Relaxed structures: GaGeSe

One point defect at a time was put into GaGeSe: Ga vacancy; Ga-on-Ge antisite; Ge interstitial. The perfect cell has 24 atoms. Its lattice was held, and the atoms relaxed.

GaGeSe (R-3m), relaxed in r2SCAN+D3(BJ) (our DFT code):
{"group": "R-3m", "cell": {"a": 3.864, "c": 33.493}, "sites": [["Ga", "6c", 0, 0, 0.2518], ["Ge", "6c", 0, 0, 0.1796], ["Se", "6c", 0, 0, 0.3822]]}

GaGeSe (R-3m), relaxed in PBEsol+D3(BJ) (GPAW):
{"group": "R-3m", "cell": {"a": 3.844, "c": 32.545}, "sites": [["Ga", "6c", 0, 0, 0.2544], ["Ge", "6c", 0, 0, 0.1801], ["Se", "6c", 0, 0, 0.378]]}

A neutral Ga vacancy in GaGeSe (R-3m), 24-atom cell, relaxed in r2SCAN+D3(BJ) (our DFT code):
23
Lattice="-3.864 6.6927 0 -3.864 -6.6927 0 0 4.4618 11.1643" pbc="T T T"
Se -3.962 -4.514 1.644
Se -5.889 -1.177 1.643
Se -2.008 -1.16 1.638
Se -4.054 2.12 1.762
Ga -3.944 -2.278 2.719
Ga -2.022 1.067 2.727
Ga -3.95 4.406 2.726
Ga -6.012 0.989 2.87
Ge -3.928 -2.269 5.14
Ge -2.102 1.12 5.151
Ge -3.945 4.309 5.151
Ge -6.096 0.94 5.344
Ge -4.018 -0.028 6.026
Ge -5.897 3.224 6.026
Ge -1.962 3.329 6.14
Ge -4.256 6.464 6.201
Ga -3.67 0.073 8.422
Ga -5.634 3.475 8.422
Ga -1.623 3.523 8.596
Se -5.114 5.969 8.569
Se -3.658 2.348 9.452
Se -1.625 5.728 9.528
Se -3.579 9.109 9.525

A neutral Ga vacancy in GaGeSe (R-3m), 24-atom cell, relaxed in rVV10 (our DFT code):
23
Lattice="-3.9643 6.8664 0 -3.9643 -6.8664 0 0 4.5776 11.2071" pbc="T T T"
Se -4.056 -4.626 1.569
Se -6.033 -1.202 1.569
Se -2.055 -1.188 1.567
Se -4.143 2.184 1.683
Ga -4.041 -2.334 2.673
Ga -2.063 1.098 2.679
Ga -4.044 4.529 2.678
Ga -6.154 1.023 2.827
Ge -4.033 -2.33 5.16
Ge -2.152 1.152 5.169
Ge -4.042 4.424 5.169
Ge -6.238 0.974 5.372
Ge -4.112 -0.031 6.062
Ge -6.046 3.318 6.062
Ge -2.012 3.414 6.184
Ge -4.355 6.639 6.245
Ga -3.77 0.059 8.522
Ga -5.796 3.569 8.522
Ga -1.677 3.608 8.71
Se -5.257 6.118 8.707
Se -3.77 2.399 9.57
Se -1.719 5.884 9.603
Se -3.691 9.298 9.602

A neutral Ga vacancy in GaGeSe (R-3m), 24-atom cell, relaxed in PBEsol+D3(BJ) (GPAW):
23
Lattice="-3.8445 6.6588 0 -3.8445 -6.6588 0 0 4.4392 10.8485" pbc="T T T"
Se -3.918 -4.482 1.463
Se -5.839 -1.154 1.463
Se -1.98 -1.145 1.45
Se -4.026 2.113 1.59
Ga -3.905 -2.256 2.562
Ga -1.99 1.068 2.563
Ga -3.913 4.399 2.563
Ga -5.971 0.99 2.735
Ge -3.904 -2.256 4.986
Ge -2.087 1.118 4.991
Ge -3.917 4.29 4.992
Ge -6.095 0.919 5.21
Ge -4.001 -0.022 5.876
Ge -5.862 3.203 5.876
Ge -1.949 3.311 6.001
Ge -4.255 6.42 6.089
Ga -3.647 0.062 8.274
Ga -5.613 3.467 8.275
Ga -1.629 3.497 8.454
Se -5.069 5.95 8.458
Se -3.656 2.327 9.325
Se -1.696 5.724 9.338
Se -3.577 8.986 9.34

A neutral Ga-on-Ge antisite in GaGeSe (R-3m), 24-atom cell, relaxed in r2SCAN+D3(BJ) (our DFT code):
{"group": "R3m", "cell": {"a": 7.728, "c": 33.493}, "sites": [["Ga", "3a", 0, 0, 0.1813], ["Ga", "3a", 0, 0, 0.2528], ["Ga", "3a", 0, 0, 0.7477], ["Ga", "9b", 0.1677, 0.3353, 0.5863], ["Ga", "9b", 0.1687, 0.3373, 0.0802], ["Ge", "3a", 0, 0, 0.8201], ["Ge", "9b", 0.0013, 0.5006, 0.8191], ["Ge", "9b", 0.0015, 0.5007, 0.1803], ["Se", "3a", 0, 0, 0.3795], ["Se", "3a", 0, 0, 0.6181], ["Se", "9b", 0.0007, 0.5003, 0.3818], ["Se", "9b", 0.0024, 0.5012, 0.6193]]}

A neutral Ga-on-Ge antisite in GaGeSe (R-3m), 24-atom cell, relaxed in rVV10 (our DFT code):
{"group": "R3m", "cell": {"a": 7.929, "c": 33.621}, "sites": [["Ga", "3a", 0, 0, 0.2535], ["Ga", "3a", 0, 0, 0.7465], ["Ga", "3a", 0, 0, 0.8198], ["Ga", "9b", 0.0018, 0.5009, 0.7462], ["Ga", "9b", 0.0034, 0.5017, 0.2538], ["Ge", "3a", 0, 0, 0.1792], ["Ge", "9b", 0.1683, 0.3366, 0.1539], ["Ge", "9b", 0.1687, 0.3373, 0.5132], ["Se", "3a", 0, 0, 0.3803], ["Se", "3a", 0, 0, 0.6216], ["Se", "9b", 0.1668, 0.3335, 0.9532], ["Se", "9b", 0.1677, 0.3354, 0.7127]]}

A neutral Ga-on-Ge antisite in GaGeSe (R-3m), 24-atom cell, relaxed in PBEsol+D3(BJ) (GPAW):
{"group": "R3m", "cell": {"a": 7.689, "c": 32.545}, "sites": [["Ga", "3a", 0, 0, 0.1823], ["Ga", "3a", 0, 0, 0.2557], ["Ga", "3a", 0, 0, 0.7455], ["Ga", "9b", 0.1674, 0.3348, 0.5886], ["Ga", "9b", 0.1686, 0.3372, 0.0776], ["Ge", "3a", 0, 0, 0.8199], ["Ge", "9b", 0.0023, 0.5011, 0.8185], ["Ge", "9b", 0.0023, 0.5011, 0.1806], ["Se", "3a", 0, 0, 0.3754], ["Se", "3a", 0, 0, 0.6222], ["Se", "9b", 0.001, 0.5005, 0.3777], ["Se", "9b", 0.0029, 0.5014, 0.6233]]}

A neutral Ge interstitial in GaGeSe (R-3m), 24-atom cell, relaxed in r2SCAN+D3(BJ) (our DFT code):
{"group": "R-3m", "cell": {"a": 7.728, "c": 33.493}, "sites": [["Ga", "6c", 0, 0, 0.2496], ["Ga", "18h", 0.008, 0.504, 0.2521], ["Ge", "3a", 0, 0, 0], ["Ge", "6c", 0, 0, 0.1771], ["Ge", "18h", 0.0027, 0.5014, 0.1802], ["Se", "6c", 0, 0, 0.3791], ["Se", "18h", 0.0019, 0.501, 0.6175]]}

A neutral Ge interstitial in GaGeSe (R-3m), 24-atom cell, relaxed in rVV10 (our DFT code):
{"group": "R-3m", "cell": {"a": 7.929, "c": 33.621}, "sites": [["Ga", "6c", 0, 0, 0.2488], ["Ga", "18h", 0.0102, 0.5051, 0.7534], ["Ge", "3b", 0, 0, 0.5], ["Ge", "6c", 0, 0, 0.323], ["Ge", "18h", 0.0029, 0.5015, 0.6802], ["Se", "6c", 0, 0, 0.1234], ["Se", "18h", 0.0013, 0.5007, 0.1187]]}

A neutral Ge interstitial in GaGeSe (R-3m), 24-atom cell, relaxed in PBEsol+D3(BJ) (GPAW):
{"group": "R-3m", "cell": {"a": 7.689, "c": 32.545}, "sites": [["Ga", "6c", 0, 0, 0.25], ["Ga", "18h", 0.0116, 0.5058, 0.7549], ["Ge", "3b", 0, 0, 0.5], ["Ge", "6c", 0, 0, 0.3244], ["Ge", "18h", 0.0049, 0.5024, 0.6811], ["Se", "6c", 0, 0, 0.1264], ["Se", "18h", 0.0016, 0.5008, 0.8796]]}
